Relaxed structures: Im-3m V(100) on Amm2 BaTiO3(100)

2 cells of V(100) on 1 of BaTiO3(100), with [011] along [011]; the film is strained by −4.6% and −4.9% in the plane and +4.5% along its normal. The learned potential PET-MAD placed the film on the substrate, for up to three pairs of terminations. DFT then relaxed up to 6 Å on each side of the interface, with the rest of the substrate held and the rest of the film rigid, and the same atoms of each slab alone.

The interface (Ba5O15Ti5V16), relaxed in r2SCAN+rVV10:
41
Lattice="4.0134 0 0 0.0106 4.0134 0 0 0 44.8" pbc="T T F"
O 2.067 2.065 7.162
Ba 0.015 4.011 7.209
O 2.048 0.068 9.069
O 0.071 2.046 9.069
Ti 1.984 1.973 9.054
Ba 0.006 0.003 11.105
O 2.067 2.062 11.097
O 2.055 0.081 13.067
Ti 1.97 1.965 13.067
O 0.087 2.055 13.067
Ba 0.005 0.005 15.053
O 2.067 2.062 15.053
O 2.055 0.081 17.039
Ti 1.97 1.965 17.039
O 0.087 2.055 17.039
Ba 0.005 0.005 19.024
O 2.067 2.062 19.024
O 2.056 0.081 21.02
Ti 1.98 1.974 21.007
O 0.086 2.056 21.02
Ba 0.024 0.024 22.986
O 2.058 2.053 22.985
O 2.044 0.038 25.025
O 0.043 2.044 25.025
Ti 2.05 2.045 24.972
V 2.046 0.037 26.938
V 0.042 2.045 26.938
V 2.05 2.045 28.36
V 0.039 0.038 28.535
V 2.047 0.039 29.99
V 0.045 2.046 29.99
V 0.042 0.042 31.529
V 2.054 2.049 31.595
V 2.051 0.045 33.123
V 0.05 2.052 33.123
V 0.042 0.044 34.705
V 2.054 2.05 34.705
V 2.048 0.04 36.248
V 0.047 2.047 36.248
V 0.035 0.037 37.695
V 2.047 2.044 37.695

The strained slab of Im-3m V(100) alone (V16), relaxed in r2SCAN+rVV10:
16
Lattice="4.0134 0 0 0.0106 4.0134 0 0 0 24" pbc="T T F"
V 2.026 0.034 6.611
V 0.024 2.04 6.611
V 0.034 0.039 8.088
V 2.046 2.046 8.088
V 2.046 0.041 9.619
V 0.044 2.048 9.619
V 0.047 0.046 11.21
V 2.059 2.053 11.21
V 2.058 0.05 12.76
V 0.057 2.057 12.76
V 0.049 0.049 14.342
V 2.061 2.055 14.342
V 2.055 0.045 15.886
V 0.053 2.052 15.886
V 0.042 0.042 17.332
V 2.054 2.049 17.332
